Relaxed crystal structures

SrThN2 (I41/amd), relaxed in r2SCAN+rVV10:
{"group": "I4_1/amd", "origin": 2, "cell": {"a": 5.174, "c": 10.744}, "sites": [["Sr", "4a", 0, 0.75, 0.125], ["Th", "4b", 0, 0.25, 0.375], ["N", "8e", 0, 0.25, 0.151]]}

SrTa2N4 (P2/m), relaxed in r2SCAN:
{"group": "P2/m", "cell": {"a": 5.325, "b": 3.162, "c": 6.301, "beta": 106.26}, "sites": [["Ta", "1a", 0, 0, 0], ["Ta", "1e", 0.5, 0.5, 0], ["Sr", "1f", 0, 0.5, 0.5], ["N", "2m", 0.2719, 0, 0.8158], ["N", "2n", 0.777, 0.5, 0.8242]]}

SrThN2 (P63/mmc), relaxed in r2SCAN+rVV10:
{"group": "P6_3/mmc", "cell": {"a": 3.697, "c": 12.235}, "sites": [["Sr", "2d", "1/3", "2/3", 0.75], ["Th", "2a", 0, 0, 0], ["N", "4f", "1/3", "2/3", 0.105]]}
